Relaxed crystal structures

Ca15Rh(O2)16 (I4/mmm), relaxed in r2SCAN:
{"group": "I4/mmm", "cell": {"a": 9.205, "c": 13.616}, "sites": [["Rh", "2a", 0, 0, 0], ["Ca", "2b", 0, 0, 0.5], ["Ca", "4c", 0, 0.5, 0], ["Ca", "8h", 0.2465, 0.2465, 0], ["Ca", "16n", 0, 0.2489, 0.2557], ["O", "4e", 0, 0, 0.2031], ["O", "4e", 0, 0, 0.3142], ["O", "8g", 0, 0.5, 0.195], ["O", "16m", 0.2474, 0.2474, 0.1951], ["O", "16n", 0, 0.246, 0.0547], ["O", "16n", 0, 0.2528, 0.4452]]}

Ca15Rh(O2)16 (C2), relaxed in r2SCAN:
{"group": "I2", "cell": {"a": 10.262, "b": 9.75, "c": 11.907, "beta": 88.8}, "sites": [["Rh", "2a", 0, 0.0265, 0], ["Ca", "2a", 0, 0.4906, 0], ["Ca", "2b", 0.5, -0.0147, 0], ["Ca", "2b", 0.5, 0.5068, 0], ["Ca", "4c", 0.2491, 0.2377, -0.007], ["Ca", "4c", 0.2263, 0.7591, -0.0034], ["Ca", "4c", 0.0209, 0.2251, 0.2565], ["Ca", "4c", 0.0151, 0.772, 0.2555], ["Ca", "4c", 0.2811, -0.0015, 0.2545], ["Ca", "4c", 0.7305, -0.003, 0.2502], ["O", "4c", 0.2839, 0.0016, 0.0453], ["O", "4c", 0.9694, 0.2492, 0.056], ["O", "4c", 0.8041, 0.999, 0.051], ["O", "4c", 0.0004, 0.7205, 0.0622], ["O", "4c", 0.7286, 0.5338, 0.0585], ["O", "4c", 0.451, 0.7501, 0.0468], ["O", "4c", 0.2241, 0.467, 0.0471], ["O", "4c", 0.5358, 0.2594, 0.0528], ["O", "4c", 0.2517, 0.2747, 0.3046], ["O", "4c", 0.9937, 0.5365, 0.3035], ["O", "4c", 0.8041, 0.2624, 0.3083], ["O", "4c", 0.0599, -0.003, 0.3013], ["O", "4c", 0.7837, 0.7537, 0.2893], ["O", "4c", 0.5018, -0.0487, 0.3001], ["O", "4c", 0.2482, 0.7185, 0.3105], ["O", "4c", 0.5313, 0.5006, 0.2955]]}

CaO2 (C2), no spin, relaxed in r2SCAN:
{"group": "I2", "cell": {"a": 9.963, "b": 9.967, "c": 12.051, "beta": 88.61}, "sites": [["Ca", "2a", 0, 0, 0], ["Ca", "2a", 0, 0.532, 0], ["Ca", "2b", 0.5, 0.0349, 0], ["Ca", "2b", 0.5, 0.4914, 0], ["Ca", "4c", 0.2266, 0.2479, -0.0058], ["Ca", "4c", 0.2725, 0.7857, -0.0053], ["Ca", "4c", 0.0146, 0.2384, 0.2518], ["Ca", "4c", 0.0123, 0.7898, 0.2555], ["Ca", "4c", 0.2819, 0.0125, 0.2584], ["Ca", "4c", 0.7328, 0.0169, 0.2573], ["O", "4c", 0.2705, 0.0221, 0.052], ["O", "4c", 0.9991, 0.2388, 0.0608], ["O", "4c", 0.778, 1.0071, 0.0629], ["O", "4c", 0.043, 0.7627, 0.0503], ["O", "4c", 0.7248, 0.5589, 0.0489], ["O", "4c", 0.4981, 0.8005, 0.0611], ["O", "4c", 0.2253, 0.474, 0.0447], ["O", "4c", 0.5441, 0.2645, 0.0488], ["O", "4c", 0.2496, 0.2941, 0.3042], ["O", "4c", 0.9914, 0.5607, 0.2899], ["O", "4c", 0.7812, 0.2509, 0.2968], ["O", "4c", 0.0552, 0.0133, 0.3085], ["O", "4c", 0.7814, 0.7953, 0.3073], ["O", "4c", 0.506, -0.0355, 0.3055], ["O", "4c", 0.2458, 0.73, 0.3069], ["O", "4c", 0.5313, 0.5134, 0.2908]]}

CaO2 (C2/c), no spin, relaxed in r2SCAN:
{"group": "C2/c", "cell": {"a": 7.086, "b": 3.557, "c": 7.014, "beta": 123.34}, "sites": [["Ca", "4e", 0, -0.0922, 0.25], ["O", "8f", 0.1034, 0.5933, 0.0197]]}

Ca15Pd(O2)16 (I4/mmm), relaxed in r2SCAN:
{"group": "I4/mmm", "cell": {"a": 9.236, "c": 13.55}, "sites": [["Pd", "2a", 0, 0, 0], ["Ca", "2b", 0, 0, 0.5], ["Ca", "4c", 0, 0.5, 0], ["Ca", "8h", 0.2465, 0.2465, 0], ["Ca", "16n", 0, 0.249, 0.2557], ["O", "4e", 0, 0, 0.2017], ["O", "4e", 0, 0, 0.3131], ["O", "8g", 0, 0.5, 0.1948], ["O", "16m", 0.2466, 0.2466, 0.1949], ["O", "16n", 0, 0.2515, 0.0543], ["O", "16n", 0, 0.252, 0.445]]}

Ca14YRuO4(O2)14 (I-4m2), relaxed in r2SCAN:
{"group": "I-4m2", "cell": {"a": 9.472, "c": 13.164}, "sites": [["Ru", "2a", 0, 0, 0], ["Y", "2b", 0, 0, 0.5], ["Ca", "4f", 0, 0.5, 0.9904], ["Ca", "8g", 0.2502, 0.2502, 0], ["Ca", "8i", 0.2365, 0, 0.2654], ["Ca", "8i", 0.2434, 0, 0.753], ["O", "4e", 0, 0, 0.1419], ["O", "4e", 0, 0, 0.3278], ["O", "4f", 0, 0.5, 0.1936], ["O", "4f", 0, 0.5, 0.8063], ["O", "16j", 0.2402, 0.2298, 0.1952], ["O", "8i", 0.2072, 0, 0.0249], ["O", "8i", 0.2941, 0, 0.9329], ["O", "8i", 0.2256, 0, 0.5519], ["O", "8i", 0.2742, 0, 0.4441]]}

NaCa14Ru(O2)16 (C2/m), relaxed in r2SCAN:
{"group": "C2/m", "cell": {"a": 15.975, "b": 9.052, "c": 11.406, "beta": 133.2}, "sites": [["Na", "2a", 0, 0, 0], ["Ca", "2b", 0, 0.5, 0], ["Ca", "2c", 0, 0, 0.5], ["Ca", "4i", 0.2475, 0, 0.4957], ["Ca", "4i", 0.2505, 0, 0.0036], ["Ca", "8j", 0.0005, 0.2487, 0.2526], ["Ca", "8j", 0.2368, 0.2453, 0.2351], ["Ru", "2d", 0, 0.5, 0.5], ["O", "4i", 0.0434, 0, 0.8232], ["O", "4i", 0.0489, 0, 0.3556], ["O", "4i", 0.195, 0, 0.1467], ["O", "4i", 0.2038, 0, 0.6723], ["O", "4i", 0.2841, 0, 0.3258], ["O", "4i", 0.3017, 0, 0.8504], ["O", "4i", 0.4496, 0, 0.6292], ["O", "4i", 0.462, 0, 0.1902], ["O", "8j", 0.0372, 0.257, 0.0883], ["O", "8j", 0.05, 0.2792, 0.5859], ["O", "8j", 0.2035, 0.2497, 0.9104], ["O", "8j", 0.2041, 0.2529, 0.4106]]}

NaCa14Ru(O2)16 (I4/mmm), relaxed in r2SCAN:
{"group": "I4/mmm", "cell": {"a": 9.22, "c": 13.536}, "sites": [["Ru", "2a", 0, 0, 0], ["Na", "2b", 0, 0, 0.5], ["Ca", "4c", 0, 0.5, 0], ["Ca", "8h", 0.2545, 0.2545, 0], ["Ca", "16n", 0, 0.2488, 0.26], ["O", "4e", 0, 0, 0.1994], ["O", "4e", 0, 0, 0.3107], ["O", "8g", 0, 0.5, 0.1947], ["O", "16m", 0.242, 0.242, 0.1952], ["O", "16n", 0, 0.2383, 0.0551], ["O", "16n", 0, 0.2596, 0.445]]}

Ca15Tc(O2)16 (I4/mmm), relaxed in r2SCAN:
{"group": "I4/mmm", "cell": {"a": 9.248, "c": 13.492}, "sites": [["Tc", "2a", 0, 0, 0], ["Ca", "2b", 0, 0, 0.5], ["Ca", "4c", 0, 0.5, 0], ["Ca", "8h", 0.2494, 0.2494, 0], ["Ca", "16n", 0, 0.2497, 0.2524], ["O", "4e", 0, 0, 0.1956], ["O", "4e", 0, 0, 0.3078], ["O", "8g", 0, 0.5, 0.1946], ["O", "16m", 0.2483, 0.2483, 0.1946], ["O", "16n", 0, 0.2523, 0.0556], ["O", "16n", 0, 0.2501, 0.4446]]}

Ca15Rh(O2)16 (I4/mmm), relaxed in PBE0:
{"group": "I4/mmm", "cell": {"a": 9.196, "c": 13.96}, "sites": [["Rh", "2a", 0, 0, 0], ["Ca", "2b", 0, 0, 0.5], ["Ca", "4c", 0, 0.5, 0], ["Ca", "8h", 0.2459, 0.2459, 0], ["Ca", "16n", 0, 0.2493, 0.2581], ["O", "4e", 0, 0, 0.2091], ["O", "4e", 0, 0, 0.3151], ["O", "8g", 0, 0.5, 0.1971], ["O", "16m", 0.2463, 0.2463, 0.1972], ["O", "16n", 0, 0.2454, 0.0527], ["O", "16n", 0, 0.2531, 0.4472]]}

NaCa14Ru(O2)16 (Imm2), relaxed in r2SCAN:
{"group": "Imm2", "cell": {"a": 9.461, "b": 9.646, "c": 12.722}, "sites": [["Na", "2a", 0, 0, 0], ["Ca", "2b", 0, 0.5, 0.0013], ["Ca", "2b", 0, 0.5, 0.5055], ["Ca", "4c", 0.2466, 0, 0.7619], ["Ca", "4c", 0.2491, 0, 0.2529], ["Ca", "4d", 0, 0.2465, 0.7521], ["Ca", "4d", 0, 0.2474, 0.2421], ["Ca", "8e", 0.2424, 0.2404, 0.0038], ["Ru", "2a", 0, 0, 0.4939], ["O", "2a", 0, 0, 0.1963], ["O", "2a", 0, 0, 0.316], ["O", "2a", 0, 0, 0.6895], ["O", "2a", 0, 0, 0.8085], ["O", "2b", 0, 0.5, 0.1936], ["O", "2b", 0, 0.5, 0.3102], ["O", "2b", 0, 0.5, 0.697], ["O", "2b", 0, 0.5, 0.8127], ["O", "4c", 0.2015, 0, 0.5401], ["O", "4c", 0.2263, 0, 0.0582], ["O", "4c", 0.2766, 0, 0.9475], ["O", "4c", 0.2815, 0, 0.4415], ["O", "4d", 0, 0.2009, 0.4717], ["O", "4d", 0, 0.2227, 0.9479], ["O", "4d", 0, 0.2792, 0.0567], ["O", "4d", 0, 0.2873, 0.5672], ["O", "8e", 0.2319, 0.2308, 0.3083], ["O", "8e", 0.2418, 0.2235, 0.6977]]}

Ca15Ru(O2)16 (I4/mmm), relaxed in r2SCAN:
{"group": "I4/mmm", "cell": {"a": 9.227, "c": 13.503}, "sites": [["Ru", "2a", 0, 0, 0], ["Ca", "2b", 0, 0, 0.5], ["Ca", "4c", 0, 0.5, 0], ["Ca", "8h", 0.2468, 0.2468, 0], ["Ca", "16n", 0, 0.2496, 0.2533], ["O", "4e", 0, 0, 0.1965], ["O", "4e", 0, 0, 0.3081], ["O", "8g", 0, 0.5, 0.1946], ["O", "16m", 0.2482, 0.2482, 0.1946], ["O", "16n", 0, 0.2497, 0.0552], ["O", "16n", 0, 0.2511, 0.4447]]}
